Relaxed surfaces of La4Bi3Te (I4/mmm)

Miller indices refer to the conventional cell with roughly a = 6.6 Å, c = 13.2 Å. A slab's termination, or an adsorbate's site, needn't be the most stable one. Unless it was free, the lattice is the bulk crystal's, which may come from another functional.

A (001) slab (6 Bi, 8 La and 2 Te atoms), relaxed in r2SCAN+rVV10 with the first 8 atoms held:
16
Lattice="6.5852 0 0 0 6.5852 0 0 0 25.53" pbc="T T F"
Te 0 0 11.129
La 3.293 0 11.129
La 0 3.293 11.129
Bi 3.293 3.293 11.129
La 0 0 14.437
Bi 3.293 0 14.419
Bi 0 3.293 14.419
La 3.293 3.293 14.401
Bi 3.293 0 7.769
Bi 0 3.293 7.769
La 0 0 7.941
La 3.293 3.293 7.933
La 3.293 0 17.575
La 0 3.293 17.575
Te 3.293 3.293 17.776
Bi 0 0 17.869

A (301) slab (30 Bi, 40 La and 10 Te atoms), relaxed in r2SCAN+rVV10:
80
Lattice="6.5852 0 0 0 40.0338 0 0 0 26.4659" pbc="T T F"
Te 3.293 0.7 7.781
La 0 0.831 8.048
Bi 3.293 23.973 8.183
Bi 0 3.906 8.351
La 0 24.088 8.408
La 3.293 3.851 8.641
Bi 0 27.194 8.837
Bi 3.293 7.079 8.915
La 0 7.077 9.11
La 3.293 27.102 9.056
Bi 0 10.323 9.374
Bi 3.293 30.373 9.37
La 3.293 10.246 9.594
La 0 30.324 9.573
Te 3.293 13.516 9.924
Te 0 33.571 9.925
La 0 13.487 10.117
La 3.293 33.533 10.127
Bi 0 16.734 10.371
Bi 3.293 36.768 10.4
La 3.293 16.734 10.601
La 0 36.736 10.652
Bi 3.293 19.948 10.907
La 3.293 40.01 11.016
La 0 19.908 11.102
Bi 0 40.007 11.076
La 3.293 23.191 11.396
Bi 0 23.226 11.491
La 0 3.238 11.707
Bi 3.293 3.22 11.773
La 0 26.49 12.141
Te 0 6.493 12.229
La 3.293 6.478 12.241
Te 3.293 26.481 12.188
La 0 9.75 12.73
Bi 3.293 9.741 12.727
Bi 0 29.741 12.69
La 3.293 29.753 12.715
Bi 0 12.984 13.233
La 3.293 12.984 13.233
La 0 33 13.233
Bi 3.293 33 13.233
La 0 16.217 13.736
Bi 3.293 16.226 13.739
La 3.293 36.247 13.751
Bi 0 36.259 13.776
Te 0 19.474 14.237
La 3.293 19.489 14.224
La 0 39.511 14.325
Te 3.293 39.52 14.278
Bi 3.293 22.747 14.693
La 0 22.729 14.759
Bi 0 2.741 14.975
La 3.293 2.776 15.07
La 0 6.06 15.364
Bi 0 25.994 15.39
La 3.293 25.99 15.45
Bi 3.293 6.019 15.559
La 0 29.264 15.814
La 3.293 9.233 15.865
Bi 0 9.234 16.095
Bi 3.293 29.233 16.066
La 0 12.48 16.349
La 3.293 32.468 16.339
Te 3.293 12.451 16.542
Te 0 32.43 16.541
La 3.293 15.721 16.872
La 0 35.677 16.893
Bi 0 15.644 17.092
Bi 3.293 35.627 17.096
La 0 18.89 17.355
La 3.293 38.899 17.41
Bi 3.293 18.888 17.551
Bi 0 38.806 17.629
La 3.293 22.116 17.825
La 0 1.879 18.058
Bi 0 22.061 18.115
Bi 3.293 1.994 18.283
La 0 25.136 18.418
Te 3.293 25.267 18.685

A (301) slab (15 Bi, 20 La and 5 Te atoms), relaxed in r2SCAN+rVV10 with the first 16 atoms held:
40
Lattice="6.5852 0 0 -3.2926 20.0169 0 0 0 25.9246" pbc="T T F"
Bi 0 9.196 11.068
La 3.293 9.178 11.065
La 0 12.442 11.609
Te 3.293 12.442 11.609
Bi 0 15.688 12.15
La 3.293 15.705 12.153
La 0 18.934 12.692
Bi 3.293 18.934 12.692
La 0 2.145 13.23
Bi 3.293 2.163 13.233
Te 0 5.409 13.774
La 3.293 5.409 13.774
La 0 8.672 14.318
Bi 3.293 8.654 14.316
Bi 0 11.9 14.857
La 3.293 11.9 14.857
Bi 3.293 9.87 7.789
La 0 10 7.973
Bi 0 13.128 8.298
La 3.293 13.035 8.489
Bi 3.293 16.32 8.816
La 0 16.269 9.027
Te 0 19.525 9.388
La 3.293 19.485 9.584
Bi 0 2.715 9.875
La 3.293 2.721 10.106
Bi 3.293 5.93 10.475
La 0 5.885 10.651
La 0 15.192 15.27
Bi 3.293 15.159 15.503
La 3.293 18.401 15.801
Te 0 18.372 16.001
La 3.293 1.629 16.362
Bi 0 1.549 16.583
La 0 4.8 16.889
Bi 3.293 4.794 17.1
La 3.293 8.032 17.423
Bi 0 7.982 17.675
La 0 11.075 17.892
Te 3.293 11.222 18.136

A (105) slab (30 Bi, 40 La and 10 Te atoms), relaxed in r2SCAN+rVV10:
80
Lattice="6.5852 0 0 0 35.4598 0 0 0 27.8623" pbc="T T F"
Te 3.293 2.898 7.756
La 0 2.829 8.053
Bi 0 10.339 8.335
Bi 3.293 28.049 8.32
La 0 27.935 8.549
La 3.293 10.231 8.573
Bi 3.293 17.604 8.909
Bi 0 35.323 8.941
La 0 17.564 9.232
La 3.293 0.02 9.252
Bi 3.293 7.279 9.58
Bi 0 24.984 9.576
La 0 7.456 9.81
La 3.293 25.11 9.773
Te 3.293 32.419 10.249
Te 0 14.643 10.266
La 3.293 14.769 10.446
La 0 32.49 10.466
Bi 0 4.299 10.837
La 3.293 4.264 10.8
Bi 3.293 22.033 10.795
La 0 22.105 11.02
La 3.293 29.351 11.345
La 0 11.583 11.394
Bi 3.293 11.625 11.439
Bi 0 29.346 11.417
La 3.293 18.977 11.966
La 0 1.212 12.105
Bi 0 18.968 12.079
Bi 3.293 1.241 12.163
La 3.293 8.543 12.708
La 0 26.276 12.693
Te 3.293 26.309 12.726
Te 0 8.582 12.792
La 0 15.904 13.36
Bi 3.293 15.942 13.394
La 3.293 33.637 13.359
Bi 0 33.657 13.418
La 0 5.5 13.941
Bi 3.293 5.47 13.863
La 3.293 23.231 13.921
Bi 0 23.261 13.999
Bi 3.293 30.533 14.445
Bi 0 12.789 14.468
La 3.293 12.827 14.502
La 0 30.554 14.503
Te 0 2.422 15.136
Te 3.293 20.149 15.071
La 3.293 2.455 15.17
La 0 20.188 15.155
Bi 0 27.489 15.699
Bi 3.293 9.763 15.784
La 3.293 27.519 15.757
La 0 9.754 15.897
Bi 0 17.106 16.424
Bi 3.293 34.844 16.446
La 3.293 17.148 16.469
La 0 34.839 16.518
La 3.293 6.626 16.843
Bi 3.293 24.432 17.025
Bi 0 6.698 17.067
La 0 24.466 17.062
La 0 13.962 17.416
La 3.293 31.701 17.396
Te 3.293 14.087 17.596
Te 0 31.772 17.614
La 0 3.621 18.089
La 3.293 21.275 18.052
Bi 3.293 3.746 18.286
Bi 0 21.452 18.283
La 3.293 11.167 18.63
La 0 28.711 18.61
Bi 3.293 28.868 18.921
Bi 0 11.127 18.953
La 3.293 0.796 19.313
La 0 18.499 19.289
Bi 0 0.682 19.543
Bi 3.293 18.392 19.528
La 3.293 25.902 19.81
Te 0 25.832 20.107

A (101) slab (9 Bi, 12 La and 3 Te atoms), relaxed in r2SCAN+rVV10 with the first 12 atoms held:
24
Lattice="6.5852 0 0 -3.2926 7.3591 0 0 0 31.8357" pbc="T T F"
Te 0 2.94 12.237
La 3.293 2.94 12.237
La 0 5.898 13.717
Bi 3.293 5.882 13.709
La 0 1.466 15.182
Bi 3.293 1.466 15.182
La 3.293 4.393 16.646
Bi 0 4.409 16.654
La 0 7.352 18.126
Te 3.293 7.352 18.126
Bi 3.293 2.936 19.599
La 0 2.952 19.607
Bi 0 1.519 7.74
La 3.293 1.586 7.964
Bi 3.293 4.428 9.24
La 0 4.297 9.377
Bi 0 7.33 10.716
La 3.293 7.333 10.678
Bi 0 5.917 21.103
La 3.293 5.887 21.106
La 3.293 1.566 22.425
Bi 0 1.41 22.664
La 0 4.286 23.778
Te 3.293 4.362 24.07

A (105) slab (15 Bi, 20 La and 5 Te atoms), relaxed in r2SCAN+rVV10 with the first 16 atoms held:
40
Lattice="6.5852 0 0 -3.2926 17.7299 0 0 0 27.2512" pbc="T T F"
La 0 12.216 11.47
Bi 3.293 12.222 11.487
La 0 1.829 12.098
Te 3.293 1.829 12.098
Bi 0 9.165 12.709
La 3.293 9.172 12.726
La 0 16.501 13.32
Bi 3.293 16.501 13.32
La 0 6.101 13.915
Bi 3.293 6.108 13.931
Te 0 13.444 14.542
La 3.293 13.444 14.542
Bi 0 3.05 15.153
La 3.293 3.057 15.17
La 0 10.386 15.765
Bi 3.293 10.386 15.765
Bi 3.293 3.587 7.764
La 0 3.471 7.968
Bi 0 10.907 8.348
La 3.293 10.844 8.636
Bi 0 0.515 8.98
La 3.293 0.619 9.16
Te 3.293 7.905 9.629
La 0 8.022 9.775
Bi 0 15.268 10.208
La 3.293 15.339 10.375
Bi 0 4.901 10.828
La 3.293 4.855 10.804
Bi 0 17.692 16.421
La 3.293 17.725 16.425
La 3.293 7.286 16.844
Te 0 7.342 17.004
La 0 14.55 17.498
Bi 3.293 14.717 17.68
La 0 4.281 18.045
Bi 3.293 4.427 18.337
La 3.293 11.748 18.643
Bi 0 11.617 18.864
La 3.293 1.45 19.196
Te 0 1.369 19.479

A (101) slab (18 Bi, 24 La and 6 Te atoms), relaxed in r2SCAN+rVV10:
48
Lattice="6.5852 0 0 0 14.7182 0 0 0 33.308" pbc="T T F"
Te 3.293 1.606 7.774
La 0 1.654 8.061
Bi 0 4.513 9.22
Bi 3.293 11.782 9.167
La 3.293 4.392 9.469
La 0 11.824 9.455
Bi 3.293 7.348 10.71
La 3.293 14.688 10.679
Bi 0 0.014 10.757
La 0 7.259 10.939
La 3.293 10.281 12.136
Bi 0 10.292 12.226
Bi 3.293 2.909 12.269
La 0 2.955 12.269
La 3.293 5.888 13.737
La 0 13.248 13.729
Te 3.293 13.254 13.666
Te 0 5.87 13.785
Bi 3.293 8.85 15.142
Bi 0 1.472 15.169
La 3.293 1.466 15.206
La 0 8.841 15.218
La 3.293 11.794 16.597
La 0 4.391 16.711
Bi 3.293 4.405 16.655
Bi 0 11.78 16.653
La 0 0.001 18.102
La 3.293 7.344 18.09
Bi 3.293 14.712 18.139
Bi 0 7.334 18.166
Te 3.293 10.314 19.523
Te 0 2.93 19.642
La 3.293 2.936 19.579
La 0 10.296 19.571
La 3.293 13.23 21.039
Bi 0 13.276 21.039
Bi 3.293 5.892 21.082
La 0 5.904 21.172
La 3.293 8.926 22.369
La 0 1.496 22.629
Bi 3.293 1.453 22.551
Bi 0 8.836 22.598
La 0 11.792 23.839
La 3.293 4.361 23.853
Bi 0 4.403 24.141
Bi 3.293 11.671 24.088
La 3.293 14.531 25.247
Te 0 14.579 25.534

A (001) slab (6 Bi, 8 La and 2 Te atoms), relaxed in RPBE with the first 8 atoms held:
16
Lattice="6.6825 0 0 0 6.6825 0 0 0 25.6765" pbc="T T F"
Bi 0 0 6.388
Te 3.341 3.341 6.496
La 3.341 0 6.721
La 0 3.341 6.721
La 0 0 9.893
Bi 3.341 0 9.91
Bi 0 3.341 9.91
La 3.341 3.341 9.927
Te 0 0 13.209
Bi 3.341 3.341 13.219
La 3.341 0 13.265
La 0 3.341 13.265
La 0 0 16.432
La 3.341 3.341 16.458
Bi 3.341 0 16.676
Bi 0 3.341 16.676

A (001) slab with N added as an adsorbate (6 Bi, 8 La, 1 N and 2 Te atoms), relaxed in RPBE with the first 8 atoms held:
17
Lattice="6.6825 0 0 0 6.6825 0 0 0 25.6765" pbc="T T F"
Bi 3.341 0 6.5
Bi 0 3.341 6.5
La 0 0 6.717
La 3.341 3.341 6.699
Te 0 0 9.927
La 3.341 0 9.927
La 0 3.341 9.927
Bi 3.341 3.341 9.927
Bi 3.365 0.041 13.269
Bi 6.641 3.317 13.269
La 3.301 3.381 13.287
La 0.011 6.672 13.282
Te 3.133 3.55 16.57
La 3.695 0.215 16.662
La 6.467 2.988 16.662
Bi 0.339 6.343 16.792
N 5.494 1.188 17.463

A (001) slab with N added as an adsorbate (6 Bi, 8 La, 1 N and 2 Te atoms), relaxed in RPBE with the first 8 atoms held:
17
Lattice="6.6825 0 0 0 6.6825 0 0 0 25.6765" pbc="T T F"
Bi 0 0 6.388
Te 3.341 3.341 6.496
La 3.341 0 6.721
La 0 3.341 6.721
La 0 0 9.893
Bi 3.341 0 9.91
Bi 0 3.341 9.91
La 3.341 3.341 9.927
Bi 3.399 3.37 13.241
Te 6.66 6.633 13.23
La 3.332 0.005 13.272
La 0.053 3.29 13.326
Bi 0.226 3.103 16.535
Bi 2.994 0.343 16.698
La 3.571 3.683 16.697
La 6.324 6.44 16.69
N 4.507 5.516 17.48

A (001) slab (6 Bi, 8 La and 2 Te atoms), relaxed in RPBE with the first 8 atoms held:
16
Lattice="6.6825 0 0 0 6.6825 0 0 0 25.6765" pbc="T T F"
Bi 3.341 0 6.5
Bi 0 3.341 6.5
La 0 0 6.717
La 3.341 3.341 6.699
Te 0 0 9.927
La 3.341 0 9.927
La 0 3.341 9.927
Bi 3.341 3.341 9.927
Bi 0.007 3.33 13.239
Bi 3.352 6.675 13.239
La 3.349 3.333 13.262
La 0.011 6.671 13.302
La 0.016 3.319 16.441
La 3.364 6.666 16.441
Te 3.358 3.325 16.684
Bi 0.022 6.66 16.802
